Relaxed surfaces of TiIr7 (Fm-3m)

Miller indices refer to the conventional cell with roughly a = 7.7 Å. A slab's termination, or an adsorbate's site, needn't be the most stable one. Unless it was free, the lattice is the bulk crystal's, which may come from another functional.

A (111) slab (21 Ir and 3 Ti atoms), relaxed in r2SCAN with the first 8 atoms held:
24
Lattice="5.4416 0 0 -2.7208 4.7126 0 0 0 25.8076" pbc="T T F"
Ir 0 1.571 11.793
Ir 2.721 1.571 11.793
Ir -1.36 3.927 11.793
Ir 1.36 3.927 11.793
Ir 1.36 0.785 14.015
Ir 4.081 0.785 14.015
Ti 0 3.142 14.015
Ir 2.721 3.142 14.015
Ir 1.335 0.771 7.432
Ir 4.106 0.771 7.432
Ir 0 3.142 7.429
Ir 2.721 3.171 7.432
Ti 0 0 9.516
Ir 2.721 0.001 9.588
Ir 1.362 2.356 9.588
Ir 4.08 2.356 9.588
Ir 2.721 0.009 16.231
Ir 1.369 2.352 16.231
Ir 4.073 2.352 16.231
Ir 0 0 16.252
Ir 0 1.549 18.392
Ir -1.379 3.938 18.392
Ir 1.379 3.938 18.392
Ti 2.721 1.571 18.463

A (110) slab (28 Ir and 4 Ti atoms), relaxed in r2SCAN:
32
Lattice="5.4416 0 0 0 7.6956 0 0 0 25.5832" pbc="T T F"
Ir 1.331 1.902 7.534
Ir 4.11 1.902 7.534
Ti 0 0.054 8.716
Ir 2.721 0.025 8.78
Ir 0 3.806 8.787
Ir 2.721 3.83 8.829
Ir 1.364 5.778 9.98
Ir 4.078 5.778 9.98
Ir 1.358 1.928 10.126
Ir 4.084 1.928 10.126
Ti 2.721 3.891 11.423
Ir 0 7.688 11.411
Ir 0 3.854 11.472
Ir 2.721 7.677 11.46
Ir 1.37 1.914 12.802
Ir 4.072 1.914 12.802
Ir 1.351 5.762 12.781
Ir 4.091 5.762 12.781
Ir 2.721 0.007 14.111
Ir 0 3.829 14.123
Ti 0 0.043 14.16
Ir 2.721 3.84 14.172
Ir 1.363 5.776 15.457
Ir 4.079 5.776 15.457
Ir 1.357 1.93 15.603
Ir 4.085 1.93 15.603
Ir 0 3.873 16.803
Ir 0 7.678 16.755
Ir 2.721 7.653 16.796
Ti 2.721 3.902 16.868
Ir 1.39 5.75 18.05
Ir 4.052 5.75 18.05

A (331) slab (42 Ir and 6 Ti atoms), relaxed in r2SCAN with the first 16 atoms held:
48
Lattice="5.4416 0 0 2.7208 11.8597 0 0 0 24.4102" pbc="T T F"
Ir 2.721 0.624 10.881
Ir 5.442 0.624 10.881
Ir 4.081 6.554 10.881
Ir 6.802 6.554 10.881
Ir 1.36 2.809 11.764
Ir 4.081 2.809 11.764
Ir 2.721 8.739 11.764
Ti 5.442 8.739 11.764
Ir 2.721 4.994 12.646
Ir 5.442 4.994 12.646
Ir 4.081 10.923 12.646
Ir 6.802 10.923 12.646
Ir 2.721 1.248 13.529
Ti 5.442 1.248 13.529
Ir 4.081 7.178 13.529
Ir 6.802 7.178 13.529
Ir 2.72 3.779 7.509
Ir 5.441 3.78 7.535
Ir 4.06 9.747 7.481
Ir 6.822 9.746 7.482
Ti 2.721 11.786 8.24
Ir 1.383 5.876 8.3
Ir 4.059 5.875 8.301
Ir 5.442 11.827 8.303
Ir 2.721 8.088 9.041
Ir 1.372 2.124 9.059
Ir 4.068 2.125 9.06
Ir 5.441 8.08 9.132
Ti 2.721 4.371 9.954
Ir 5.442 4.364 10.023
Ir 4.081 10.286 10.031
Ir 6.802 10.286 10.031
Ir 1.357 3.44 14.375
Ir 4.085 3.441 14.375
Ir 2.72 9.354 14.401
Ir 5.441 9.4 14.436
Ti 2.721 5.618 15.399
Ir 5.441 5.677 15.375
Ir 4.091 11.611 15.382
Ir 6.793 11.61 15.38
Ir 2.72 1.919 16.098
Ir 5.441 1.885 16.068
Ir 4.063 7.848 16.128
Ir 6.818 7.848 16.129
Ir 1.388 4.031 16.912
Ir 4.053 4.031 16.912
Ir 2.721 9.949 16.913
Ti 5.442 9.943 16.934

A (211) slab (49 Ir and 7 Ti atoms), relaxed in r2SCAN with the first 24 atoms held:
56
Lattice="5.4416 0 0 0 13.3292 0 0 0 24.9106" pbc="T T F"
Ti 0 4.443 10.492
Ir 2.721 4.443 10.492
Ir 0 11.108 10.492
Ir 2.721 11.108 10.492
Ir 1.36 2.222 11.277
Ir 4.081 2.222 11.277
Ir 1.36 8.886 11.277
Ir 4.081 8.886 11.277
Ir 0 0 12.063
Ti 2.721 0 12.063
Ir 0 6.665 12.063
Ir 2.721 6.665 12.063
Ir 1.36 4.443 12.848
Ir 4.081 4.443 12.848
Ir 1.36 11.108 12.848
Ir 4.081 11.108 12.848
Ir 0 2.222 13.633
Ir 2.721 2.222 13.633
Ti 0 8.886 13.633
Ir 2.721 8.886 13.633
Ir 1.36 0 14.419
Ir 4.081 0 14.419
Ir 1.36 6.665 14.419
Ir 4.081 6.665 14.419
Ti 0 0.004 7.499
Ir 0 6.62 7.512
Ir 2.721 6.626 7.482
Ir 2.721 13.252 7.474
Ir 1.323 4.45 8.234
Ir 4.119 4.45 8.234
Ir 1.334 11.129 8.208
Ir 4.107 11.129 8.208
Ti 2.721 8.854 8.734
Ir 2.721 2.235 8.88
Ir 0 2.267 8.881
Ir 0 8.935 8.887
Ir 1.355 0.04 9.711
Ir 4.087 0.04 9.711
Ir 1.353 6.69 9.724
Ir 4.089 6.69 9.724
Ir 0 4.413 15.193
Ir 0 11.068 15.188
Ir 2.721 11.078 15.218
Ti 2.721 4.422 15.26
Ir 1.353 2.208 15.991
Ir 4.089 2.208 15.991
Ir 1.335 8.855 15.975
Ir 4.107 8.855 15.975
Ir 0 6.64 16.689
Ir 2.721 6.631 16.701
Ir 2.721 13.316 16.699
Ti 0 13.317 16.758
Ir 1.38 4.491 17.399
Ir 4.062 4.491 17.399
Ir 1.329 11.251 17.443
Ir 4.112 11.251 17.443
